Relaxed structures from a DFT study of interstitial H in amorphous Ga-Zn oxide (Ga:Zn = 5:1)

They can include metastable forms and reference structures, such as a clean host or a free molecule. Learned potentials proposed many of the starting structures, and made any amorphous part.

A periodic cell (Ga60HO102Zn12, charge -1), relaxed in HSE06:
175
Lattice="12.8622 0 0 0 12.8622 0 0 0 12.8622" pbc="T T T"
Ga 4.384 1.573 0.054
O 12.217 6.547 0.143
O 9.592 8.224 0.1
O 10.556 0.938 0.221
O 2.642 2.127 0.182
Ga 9.261 4.224 0.194
O 7.534 0.819 0.377
O 2.128 5.72 0.374
O 6.704 8.296 0.443
Ga 2.518 9.875 0.478
O 7.946 5.533 0.556
O 4.96 5.973 0.676
O 1.065 8.729 0.807
Ga 8.199 7.262 0.912
O 3.838 8.687 1.013
Ga 9.836 9.873 0.97
O 5.688 11.055 1.051
O 0.433 0.314 1.152
O 2.771 11.53 1.222
O 8.89 2.898 1.526
O 0.404 3.968 1.528
O 10.464 4.837 1.632
Ga 3.482 5.554 1.619
Ga 11.553 0.687 1.736
Ga 12.163 5.468 1.744
Ga 6.656 9.662 1.762
O 8.325 10.492 1.824
O 4.665 1.08 1.861
Ga 7.503 1.751 1.954
Zn 12.679 8.446 2.259
O 10.951 9.329 2.326
Zn 4.534 12.027 2.319
O 3.348 3.837 2.422
Ga 1.662 12.467 2.417
O 10.821 12.084 2.467
O 8.432 7.808 2.644
Ga 1.54 3.274 2.747
O 6.373 3.033 2.758
Ga 4.609 2.561 2.912
Ga 10.147 3.419 2.856
O 11.337 1.988 3.047
O 12.744 6.647 3.03
Zn 4.041 8.316 2.978
O 3.151 6.567 3.11
O 0.639 11.113 3.129
Zn 8.998 11.823 3.106
O 1.697 1.538 3.249
O 5.907 8.764 3.181
O 7.81 0.496 3.328
O 5.925 5.81 3.5
Ga 11.691 10.899 3.649
Ga 7.194 4.347 3.874
Ga 9.591 8.746 3.862
O 2.917 12.247 3.879
Ga 7.023 7.392 3.993
O 5.487 11.798 4.125
H 8.518 2.193 4.224
O 8.704 3.143 4.169
O 10.951 4.483 4.22
O 3.232 9.61 4.199
O 1.215 4.303 4.296
O 12.731 9.142 4.253
O 8.226 5.783 4.406
Ga 1.487 10.039 4.433
O 9.982 10.536 4.369
Ga 2.205 5.872 4.509
Ga 2.731 0.978 4.699
O 4.222 2.077 4.718
O 10.594 7.446 4.774
Ga 6.884 12.734 4.838
Zn 11.306 1.31 4.907
Ga 12.466 7.382 4.932
O 8.076 8.602 5.006
Ga 9.881 5.768 5.073
Ga 4.386 10.728 5.143
O 12.026 12.333 5.11
Ga 12.45 4.224 5.227
Ga 5.19 5.609 5.201
O 1.483 7.315 5.313
O 6.192 4.071 5.456
O 9.61 0.813 5.667
O 3.476 5.235 5.746
O 5.742 7.204 5.769
O 7.837 11.499 5.785
Zn 9.862 11.752 6.049
O 6.699 1.258 6.111
Ga 5.401 2.586 6.113
O 12.4 2.623 6.094
O 12.382 5.794 6.097
Ga 7.304 9.779 6.143
O 1.715 0.914 6.226
O 1.259 10.637 6.206
O 5.486 9.716 6.276
Ga 0.504 12.345 6.329
O 3.737 11.556 6.704
Ga 8.482 1.657 6.849
O 9.967 5.372 6.889
O 3.038 8.648 7.037
Ga 4.799 8.047 7.1
O 12.47 8.033 7.093
Ga 0.951 2.306 7.227
Ga 1.458 7.668 7.183
O 10.641 10.385 7.163
O 4.692 3.285 7.644
Ga 3.364 4.97 7.62
Ga 11.386 6.519 7.629
Ga 9.077 3.938 7.664
Zn 12.44 10.04 7.66
Ga 2.527 10.325 7.678
O 7.823 9.214 7.833
O 2.055 3.63 7.912
O 0.065 12.091 8.053
O 1.946 6.245 8.225
O 4.665 6.205 8.169
Ga 9.592 9.412 8.237
Ga 4.892 11.736 8.168
O 8.874 0.512 8.325
O 10.017 7.627 8.503
O 1.155 9.404 8.717
O 6.523 11.248 8.749
O 4.506 0.524 8.771
O 8.144 5.125 8.886
O 5.069 8.636 8.877
O 0.702 1.731 8.953
O 10.19 3.237 9.033
Ga 4.843 2.263 9.175
O 12.076 5.702 9.151
O 3.514 10.87 9.207
Ga 6.671 9.471 9.4
Ga 9.85 1.506 9.497
Ga 8.738 6.797 9.56
Zn 8.085 12.055 9.588
Ga 1.828 2.978 9.739
Ga 0.937 5.992 9.74
Ga 0.118 12.844 9.742
Ga 5.387 6.832 9.807
O 9.47 10.454 9.773
O 6.532 2.482 9.876
O 7.201 7.702 9.994
Ga 7.133 4.229 10.106
O 11.36 0.828 10.336
O 3.43 2.369 10.324
Zn 10.845 4.644 10.25
Zn 3.406 0.104 10.366
Ga 3.956 9.452 10.441
O 12.543 11.077 10.488
Ga 0.708 9.408 10.55
O 1.4 4.489 10.668
O 5.832 5.3 10.744
O 1.103 7.456 10.874
O 1.587 0.029 10.965
O 8.796 1.153 10.992
O 9.847 6.253 10.966
O 5.584 10.091 11.039
Ga 10.867 10.496 10.951
O 4.325 7.678 11.134
O 11.72 8.84 11.172
O 2.374 9.808 11.463
O 7.665 11.753 11.508
Ga 7.216 2.001 11.713
O 8 3.703 11.668
O 4.758 0.095 11.835
Ga 11.361 2.016 11.832
O 0.273 2.343 11.922
O 10.696 3.703 11.925
Ga 10.907 7.387 11.946
Ga 5.967 11.542 12.147
Ga 9.016 12.74 12.413
Ga 1.323 0.97 12.514
O 10.168 11.154 12.537
O 5.727 2.782 12.634
Zn 1.381 3.91 12.599
Zn 6.202 4.737 12.705
Ga 1.133 7.145 12.691
Ga 5.004 7.69 12.847

A periodic cell (Ga60O102Zn12), relaxed in r2SCAN:
174
Lattice="12.8622 0 0 0 12.8622 0 0 0 12.8622" pbc="T T T"
Ga 4.377 1.601 0.052
Ga 9.265 4.231 0.149
O 12.263 6.528 0.14
O 9.581 8.214 0.09
O 10.569 0.946 0.19
O 2.625 2.13 0.19
O 2.173 5.688 0.329
O 7.528 0.843 0.388
O 6.728 8.324 0.429
O 7.936 5.531 0.534
Ga 2.533 9.906 0.464
O 4.996 6.017 0.657
O 1.092 8.732 0.725
Ga 8.191 7.256 0.935
Ga 9.813 9.875 0.933
O 3.859 8.727 0.988
O 5.673 11.055 1.042
O 0.427 0.312 1.152
O 2.769 11.583 1.191
O 8.948 2.881 1.483
O 0.416 3.939 1.507
O 10.466 4.873 1.52
Ga 3.526 5.558 1.591
Ga 11.553 0.717 1.725
Ga 12.179 5.434 1.775
Ga 6.659 9.682 1.76
O 8.335 10.498 1.835
O 4.692 1.099 1.857
Ga 7.568 1.778 1.979
Zn 12.714 8.442 2.147
O 10.998 9.339 2.242
Zn 4.482 12.034 2.234
O 3.406 3.836 2.375
O 10.824 12.092 2.429
Ga 1.65 12.472 2.436
Ga 1.599 3.276 2.707
O 8.447 7.788 2.668
Ga 10.172 3.471 2.815
Ga 4.691 2.601 2.896
O 6.47 3.018 2.855
O 12.849 6.682 2.946
Zn 4.04 8.322 2.945
O 11.316 1.996 3.046
O 0.679 11.02 3.04
O 3.161 6.592 3.054
Zn 9.032 11.811 3.126
O 1.71 1.538 3.234
O 5.891 8.776 3.159
O 7.834 0.456 3.283
Ga 11.722 10.793 3.447
O 5.889 5.758 3.483
Ga 7.259 4.464 3.918
Ga 9.592 8.714 3.894
O 2.882 12.242 3.931
O 11.266 4.651 3.956
O 5.43 11.7 3.99
Ga 6.982 7.495 4.066
O 8.945 3.758 4.18
O 12.674 9.111 4.226
O 3.209 9.587 4.169
O 1.331 4.3 4.276
O 10.056 10.523 4.344
Ga 1.451 9.944 4.426
Ga 2.279 5.896 4.482
Ga 6.701 12.781 4.611
Ga 2.761 1.02 4.685
O 4.281 2.085 4.699
O 8.046 6.056 4.716
O 10.581 7.341 4.692
Ga 9.792 5.585 4.8
Ga 12.466 7.3 4.766
Zn 11.355 1.358 4.89
O 8.035 8.845 4.947
O 12.152 12.373 5.04
Ga 4.295 10.755 5.11
Ga 12.55 4.261 5.18
Ga 5.25 5.608 5.23
O 1.508 7.371 5.22
O 6.299 4.096 5.557
O 3.518 5.25 5.745
O 5.686 7.287 5.694
O 9.821 0.672 5.845
O 7.73 11.709 5.811
Zn 10.435 11.678 5.928
O 6.629 1.173 6.058
Ga 5.431 2.613 6.111
O 12.407 2.673 6.066
O 12.527 5.832 6.079
O 1.768 0.966 6.231
Ga 7.283 9.916 6.177
O 1.262 10.601 6.187
O 5.464 9.812 6.282
Ga 0.619 12.352 6.29
Ga 8.265 0.436 6.713
O 10.112 5.334 6.68
O 3.692 11.609 6.68
O 3.037 8.662 7.011
Ga 1.477 7.639 7.092
Ga 4.797 8.091 7.072
Ga 0.951 2.335 7.214
O 12.52 8.066 7.169
O 10.713 10.325 7.193
Ga 11.45 6.567 7.53
O 4.693 3.295 7.641
Ga 3.389 4.965 7.612
Zn 12.502 10.048 7.744
Ga 2.527 10.333 7.678
Ga 9.272 4.333 7.831
O 7.825 9.239 7.809
O 2.057 3.646 7.922
O 0.075 12.111 7.998
O 4.704 6.211 8.132
Ga 4.886 11.757 8.124
O 1.979 6.257 8.192
Ga 9.601 9.376 8.213
O 8.717 0.322 8.442
O 10.005 7.57 8.445
O 6.532 11.267 8.698
O 4.508 0.536 8.771
O 1.208 9.457 8.764
O 0.678 1.745 8.939
O 10.024 3.123 8.867
O 8.108 5.231 8.898
O 5.076 8.645 8.853
O 12.072 5.635 9.047
Ga 4.823 2.277 9.18
O 3.537 10.897 9.191
Ga 6.665 9.489 9.387
Ga 9.748 1.417 9.46
Ga 1.808 2.979 9.748
Ga 0.944 6.002 9.684
Ga 8.766 6.893 9.657
Ga 0.12 12.853 9.697
O 6.538 2.498 9.841
Ga 5.37 6.853 9.783
O 9.446 10.354 9.793
Zn 8.046 11.905 9.757
O 7.208 7.751 10.027
Ga 7.105 4.241 10.108
O 11.317 0.832 10.246
O 3.422 2.395 10.344
Zn 11.005 4.695 10.302
Zn 3.407 0.076 10.353
Ga 3.946 9.473 10.422
O 12.519 11.095 10.44
Ga 0.72 9.423 10.57
O 1.317 4.496 10.654
O 5.831 5.335 10.738
O 1.105 7.452 10.833
O 1.587 0.018 10.94
Ga 10.868 10.491 10.947
O 8.754 1.115 10.99
O 9.904 6.257 10.978
O 5.583 10.121 11.007
O 4.313 7.7 11.115
O 11.743 8.849 11.195
O 2.385 9.854 11.451
O 8.017 3.702 11.631
O 7.686 11.673 11.624
Ga 7.203 2.006 11.719
O 4.771 0.125 11.82
Ga 11.373 1.979 11.767
O 10.679 3.662 11.812
O 0.282 2.317 11.873
Ga 10.949 7.398 12.001
Ga 5.943 11.549 12.158
Ga 1.329 0.945 12.507
O 10.19 11.17 12.53
Ga 9.017 12.75 12.463
O 5.719 2.82 12.619
Zn 1.38 3.899 12.585
Zn 6.202 4.759 12.712
Ga 1.18 7.114 12.652
Ga 5.025 7.73 12.823
